Relaxed structures from a DFT study of these cases:
- bis(tert-butylimido)bis(dimethylamido)molybdenum adsorbed on a full inhibitor layer of bis(dimethylamino)dimethylsilane (bound by SiMe2(NMe2)2 → SiC4H12N* + C2H6N*; 1.3 per nm²) on bare W(110)
- the reaction Mo(NtBu)2(NMe2)2 → Mo(NtBu)2(NMe2)* + NMe2* (Mo(NtBu)2(NMe2)2 = bis(tert-butylimido)bis(dimethylamido)molybdenum) at a full inhibitor layer of bis(dimethylamino)dimethylsilane (bound by SiMe2(NMe2)2 → SiC4H12N* + C2H6N*; 1.3 per nm²) on bare W(110)
- the reaction [C4H12NSi]* + Mo(NtBu)2(NMe2)2 → NMe2* + [C4H12NSi]Mo(NtBu)2(NMe2)* (Mo(NtBu)2(NMe2)2 = bis(tert-butylimido)bis(dimethylamido)molybdenum) at a full inhibitor layer of bis(dimethylamino)dimethylsilane (bound by SiMe2(NMe2)2 → SiC4H12N* + C2H6N*; 1.3 per nm²) on bare W(110)
- the reaction Mo(NtBu)2(NMe2)2 → Mo(NtBu)(NMe2)2* + NtBu* (Mo(NtBu)2(NMe2)2 = bis(tert-butylimido)bis(dimethylamido)molybdenum) at a full inhibitor layer of bis(dimethylamino)dimethylsilane (bound by SiMe2(NMe2)2 → SiC4H12N* + C2H6N*; 1.3 per nm²) on bare W(110)
- bis(tert-butylimido)bis(dimethylamido)molybdenum adsorbed on a full inhibitor layer of bis(dimethylamino)dimethylsilane (bound by SiMe2(NMe2)2 → SiC4H12N* + C2H6N*; 1.3 per nm²), less one molecule per cell, on bare W(110)
- the reaction Mo(NtBu)2(NMe2)2 → Mo(NtBu)2(NMe2)* + NMe2* (Mo(NtBu)2(NMe2)2 = bis(tert-butylimido)bis(dimethylamido)molybdenum) at a full inhibitor layer of bis(dimethylamino)dimethylsilane (bound by SiMe2(NMe2)2 → SiC4H12N* + C2H6N*; 1.3 per nm²), less one molecule per cell, on bare W(110)

They can include metastable forms and reference structures, such as a clean host or a free molecule. Learned potentials proposed many of the starting structures, and made any amorphous part.

A slab (C18H48MoN6SiW84), relaxed in r2SCAN+rVV10 with the first 42 atoms held:
158
Lattice="12.9382 0 0 -5.9863 11.47 0 0 0 30" pbc="T T F"
W 3.862 0.273 6
W 11.586 0.819 6
W 6.373 1.365 6
W 1.159 1.912 6
W 8.883 2.458 6
W 3.669 3.004 6
W -1.545 3.55 6
W 6.179 4.096 6
W 0.965 4.643 6
W 8.69 5.189 6
W 3.476 5.735 6
W -1.738 6.281 6
W 5.986 6.827 6
W 0.772 7.374 6
W 8.497 7.92 6
W 3.283 8.466 6
W -1.931 9.012 6
W 5.793 9.558 6
W 0.579 10.104 6
W -4.635 10.651 6
W 3.09 11.197 6
W 0 0 8.235
W 7.724 0.546 8.235
W 2.51 1.092 8.235
W 10.235 1.639 8.235
W 5.021 2.185 8.235
W -0.193 2.731 8.235
W 7.531 3.277 8.235
W 2.317 3.823 8.235
W 10.042 4.37 8.235
W 4.828 4.916 8.235
W -0.386 5.462 8.235
W 7.338 6.008 8.235
W 2.124 6.554 8.235
W -3.09 7.101 8.235
W 4.635 7.647 8.235
W -0.579 8.193 8.235
W 7.145 8.739 8.235
W 1.931 9.285 8.235
W -3.283 9.832 8.235
W 4.441 10.378 8.235
W -0.772 10.924 8.235
W 3.856 0.272 10.472
W 11.576 0.802 10.479
W 6.378 1.373 10.483
W 1.155 1.913 10.471
W 8.879 2.442 10.473
W 3.667 3 10.468
W -1.538 3.551 10.465
W 6.187 4.104 10.478
W 0.967 4.643 10.478
W 8.688 5.183 10.481
W 3.475 5.735 10.465
W -1.733 6.284 10.465
W 5.99 6.835 10.469
W 0.778 7.377 10.465
W 8.49 7.91 10.481
W 3.296 8.477 10.474
W -1.932 9.014 10.467
W 5.792 9.556 10.469
W 0.574 10.119 10.471
W -4.64 10.648 10.472
W 3.08 11.191 10.486
W 2.51 1.099 12.637
W 10.249 1.645 12.592
W 4.993 2.192 12.624
W -0.18 2.719 12.648
W 2.306 3.819 12.637
W 10.084 4.373 12.595
W 4.787 4.913 12.595
W -0.366 5.473 12.644
W 2.121 6.573 12.629
W -3.071 7.099 12.633
W 4.641 7.641 12.608
W -0.585 8.201 12.629
W 7.158 8.711 12.636
W 1.91 9.287 12.646
W -3.29 9.819 12.631
W -0.788 10.926 12.618
W -5.972 11.458 12.61
W 7.714 0.587 12.745
W 7.492 3.306 12.692
W 7.388 6.002 12.723
W 4.46 10.379 12.781
N 7.5 4.633 14.456
H 7.601 1.507 14.715
H 9.64 4.671 14.758
H 5.397 4.613 14.878
Si 2.498 10.431 14.853
N 4.336 10.432 15.055
H -0.261 2.988 15.189
H 10.608 1.05 15.261
C 8.688 4.663 15.32
H 0.126 5.455 15.277
H 4.369 8.324 15.303
C 7.845 0.671 15.424
C 6.367 4.6 15.395
H 12.038 0.066 15.57
H 1.77 0.973 15.623
H 5.921 9.14 15.577
C 10.952 0.115 15.709
C 4.84 9.216 15.725
H 3.672 2.65 15.859
H 8.712 5.574 15.932
H 6.918 0.492 15.971
H 6.384 3.685 16.002
H 8.705 3.785 15.98
H -3.124 11.1 15.996
H 8.584 1.118 16.094
H 11.178 3.281 16.089
H 6.403 5.471 16.058
H 2.093 8.294 16.127
H 4.76 1.291 16.164
C -0.685 3.095 16.218
C 1.815 9.341 16.239
H 0.725 9.401 16.198
C -0.258 5.447 16.322
H -1.328 5.693 16.266
C 2.203 0.382 16.437
C 4.093 2.014 16.643
H -0.545 2.139 16.726
H 3.067 6.457 16.661
H 10.729 0.124 16.786
H 4.617 9.251 16.8
N -0.04 4.16 16.931
H 4.052 5.013 16.88
H 0.26 6.233 16.87
H -4.597 11.341 16.96
H 4.742 6.616 17.228
H 2.152 9.702 17.217
H 4.674 2.635 17.329
C 3.839 6.003 17.286
C 2.974 1.293 17.399
N 2.059 2.26 17.939
H -1.728 11.192 18.162
Mo 1.164 3.684 18.427
C 3.563 0.47 18.55
N 2.135 5.116 18.736
C 3.357 5.877 18.734
H 2.286 7.76 18.743
H -3.217 11.426 19.096
H 4.096 1.12 19.247
H 4.594 4.158 19.174
C 3.065 7.262 19.321
H 3.965 7.884 19.304
C 4.41 5.155 19.578
H 5.349 5.715 19.578
H 0.191 1.152 19.763
N 0.16 3.226 20.056
H 2.725 7.172 20.354
C -0.155 1.882 20.493
H 11.7 1.754 20.625
H 4.065 5.05 20.608
H 0.019 5.223 20.679
C -0.247 4.224 21.023
H -1.334 4.195 21.184
H 0.321 1.66 21.46
H 0.236 4.052 21.996

A slab (C6H18N2SiW84), relaxed in r2SCAN+rVV10 with the first 42 atoms held:
111
Lattice="12.9382 0 0 -5.9863 11.47 0 0 0 25" pbc="T T F"
W 3.862 0.273 6
W 11.586 0.819 6
W 6.373 1.365 6
W 1.159 1.912 6
W 8.883 2.458 6
W 3.669 3.004 6
W -1.545 3.55 6
W 6.179 4.096 6
W 0.965 4.643 6
W 8.69 5.189 6
W 3.476 5.735 6
W -1.738 6.281 6
W 5.986 6.827 6
W 0.772 7.374 6
W 8.497 7.92 6
W 3.283 8.466 6
W -1.931 9.012 6
W 5.793 9.558 6
W 0.579 10.104 6
W -4.635 10.651 6
W 3.09 11.197 6
W 0 0 8.235
W 7.724 0.546 8.235
W 2.51 1.092 8.235
W 10.235 1.639 8.235
W 5.021 2.185 8.235
W -0.193 2.731 8.235
W 7.531 3.277 8.235
W 2.317 3.823 8.235
W 10.042 4.37 8.235
W 4.828 4.916 8.235
W -0.386 5.462 8.235
W 7.338 6.008 8.235
W 2.124 6.554 8.235
W -3.09 7.101 8.235
W 4.635 7.647 8.235
W -0.579 8.193 8.235
W 7.145 8.739 8.235
W 1.931 9.285 8.235
W -3.283 9.832 8.235
W 4.441 10.378 8.235
W -0.772 10.924 8.235
W 3.866 0.279 10.474
W 11.581 0.803 10.481
W 6.378 1.375 10.479
W 1.164 1.917 10.468
W 8.889 2.467 10.482
W 3.67 3.003 10.474
W -1.535 3.557 10.466
W 6.172 4.088 10.466
W 0.963 4.644 10.475
W 8.688 5.175 10.478
W 3.473 5.735 10.469
W -1.745 6.271 10.482
W 5.993 6.83 10.465
W 0.769 7.369 10.471
W 8.496 7.924 10.462
W 3.282 8.479 10.471
W -1.93 9.017 10.47
W 5.789 9.55 10.491
W 0.578 10.103 10.47
W -4.642 10.649 10.477
W 3.09 11.193 10.459
W 0.029 0.023 12.613
W 7.729 0.541 12.618
W 2.519 1.097 12.642
W 10.244 1.615 12.581
W -0.196 2.746 12.625
W 2.316 3.823 12.635
W 4.824 4.904 12.623
W 7.323 6.026 12.572
W 2.119 6.553 12.636
W -3.082 7.104 12.615
W 4.616 7.634 12.647
W -0.583 8.185 12.634
W 1.929 9.28 12.609
W -3.259 9.835 12.612
W -0.767 10.938 12.636
W 5.039 2.194 12.65
W 7.547 3.25 12.725
W 10.014 4.403 12.731
W -0.413 5.452 12.652
W 7.17 8.746 12.727
W 4.447 10.378 12.797
N 8.737 3.887 14.465
H 7.828 5.818 14.745
H 8.075 8.913 14.667
H 9.567 1.976 14.854
Si 5.381 8.656 14.857
N 4.665 10.344 15.073
H 6.515 11.381 15.226
C 8.22 4.963 15.325
C 9.209 2.856 15.402
C 7.218 8.763 15.381
H 2.724 9.555 15.413
H 2.869 11.298 15.65
H 11.085 0.859 15.664
C 5.54 11.335 15.722
C 3.376 10.341 15.798
H 7.453 7.82 15.876
H 8.391 2.508 16.047
H 10.026 3.242 16.024
H 7.406 4.59 15.958
H 9.016 5.382 15.953
H 7.355 9.581 16.089
H 5.143 6.607 16.193
H 3.596 7.443 16.164
C 4.672 7.59 16.249
H 5.695 11.078 16.778
H 3.538 10.177 16.87
H 4.901 8.028 17.227

A slab (C18H48MoN6SiW84), relaxed in r2SCAN+rVV10 with the first 42 atoms held:
158
Lattice="12.9382 0 0 -5.9863 11.47 0 0 0 30" pbc="T T F"
W 3.862 0.273 6
W 11.586 0.819 6
W 6.373 1.365 6
W 1.159 1.912 6
W 8.883 2.458 6
W 3.669 3.004 6
W -1.545 3.55 6
W 6.179 4.096 6
W 0.965 4.643 6
W 8.69 5.189 6
W 3.476 5.735 6
W -1.738 6.281 6
W 5.986 6.827 6
W 0.772 7.374 6
W 8.497 7.92 6
W 3.283 8.466 6
W -1.931 9.012 6
W 5.793 9.558 6
W 0.579 10.104 6
W -4.635 10.651 6
W 3.09 11.197 6
W 0 0 8.235
W 7.724 0.546 8.235
W 2.51 1.092 8.235
W 10.235 1.639 8.235
W 5.021 2.185 8.235
W -0.193 2.731 8.235
W 7.531 3.277 8.235
W 2.317 3.823 8.235
W 10.042 4.37 8.235
W 4.828 4.916 8.235
W -0.386 5.462 8.235
W 7.338 6.008 8.235
W 2.124 6.554 8.235
W -3.09 7.101 8.235
W 4.635 7.647 8.235
W -0.579 8.193 8.235
W 7.145 8.739 8.235
W 1.931 9.285 8.235
W -3.283 9.832 8.235
W 4.441 10.378 8.235
W -0.772 10.924 8.235
W -1.541 3.554 10.443
W 5.998 6.81 10.43
W 3.876 0.29 10.512
W 11.569 0.8 10.478
W 6.377 1.364 10.492
W 1.157 1.913 10.455
W 8.876 2.47 10.484
W 3.66 2.979 10.5
W 6.164 4.057 10.51
W 0.971 4.641 10.474
W 8.696 5.188 10.465
W 3.484 5.733 10.477
W -1.732 6.274 10.454
W 0.779 7.371 10.456
W 8.506 7.943 10.46
W 3.294 8.48 10.476
W -1.936 9.026 10.495
W 5.787 9.546 10.477
W 0.585 10.096 10.452
W -4.624 10.682 10.478
W 3.091 11.193 10.47
W 7.298 6.069 12.544
W 7.72 0.554 12.616
W 10.216 1.612 12.581
W -0.22 2.735 12.586
W 2.331 3.845 12.608
W 10.035 4.458 12.65
W 4.841 4.92 12.636
W -0.412 5.461 12.594
W 2.133 6.541 12.631
W -0.561 8.196 12.59
W 7.12 8.767 12.586
W 1.907 9.309 12.597
W 6.937 11.435 12.59
W -3.142 7.125 12.673
W 4.604 7.64 12.663
W -0.795 10.954 12.706
W 2.422 1.102 12.804
W 7.618 3.269 12.765
W -3.228 9.814 12.754
W 4.414 10.362 12.852
W 5.096 2.183 12.991
N 9.004 3.937 14.472
N -3.11 8.325 14.457
H 10.112 2.114 14.744
H -0.072 3.191 14.673
H -0.972 8.491 14.703
N 2.241 1.22 14.812
H -0.355 1.402 14.863
H 1.82 4.086 14.852
H 8.018 5.772 14.921
H 7.76 8.233 14.919
Mo 4.013 0.509 15.01
N 5.03 2.141 15.012
Si 3.999 8.397 14.994
H 6.2 4.568 15.087
H 1.442 8.716 15.143
N 4.336 10.234 15.144
C -1.88 8.127 15.234
C 0.061 2.295 15.332
C 9.856 3.053 15.269
H 2.347 10.908 15.309
H 7.537 2.281 15.449
C 8.71 5.056 15.378
C -4.216 8.393 15.423
H 6.429 10.005 15.366
H 10.786 3.571 15.51
H -1.743 7.077 15.507
H 9.631 5.597 15.628
H 1.979 7.119 15.612
C 1.515 2.119 15.741
H 3.23 3.442 15.713
C 2.153 3.505 15.735
C 2.238 8.184 15.678
H 11.771 0.112 15.841
H 4.614 4.703 15.824
H 9.544 0.564 15.914
H -4.235 9.368 15.922
C 5.597 10.51 15.854
H 0.483 10.593 15.921
C 3.287 10.981 15.853
C 5.623 4.318 15.979
H -1.892 8.748 16.127
H -0.558 2.533 16.201
H 9.379 2.744 16.206
C 5.6 2.816 16.211
H 8.811 7.614 16.193
H 8.259 4.696 16.309
H 6.03 7.544 16.292
C 6.999 2.247 16.396
C 4.957 7.651 16.454
H 1.832 4.103 16.595
H 4.544 6.656 16.618
N -1.471 10.872 16.61
H 6.941 1.207 16.715
H 2.188 8.478 16.733
H 6.051 4.839 16.838
C -0.121 10.391 16.806
H 5.536 10.192 16.902
H 3.156 10.599 16.876
H -0.101 9.307 16.989
H 0.977 0.563 17.141
C 1.514 1.515 17.148
H 7.541 2.807 17.162
H 4.788 8.225 17.372
H 2.524 1.343 17.508
C 4.854 2.56 17.53
H -3.348 10.659 17.549
H 3.878 3.038 17.568
H 4.744 1.492 17.716
C -2.292 10.494 17.743
H 0.352 10.871 17.677
H 1.013 2.185 17.851
H -2.157 9.431 17.994
H 5.454 2.983 18.34
H -2.015 11.066 18.643
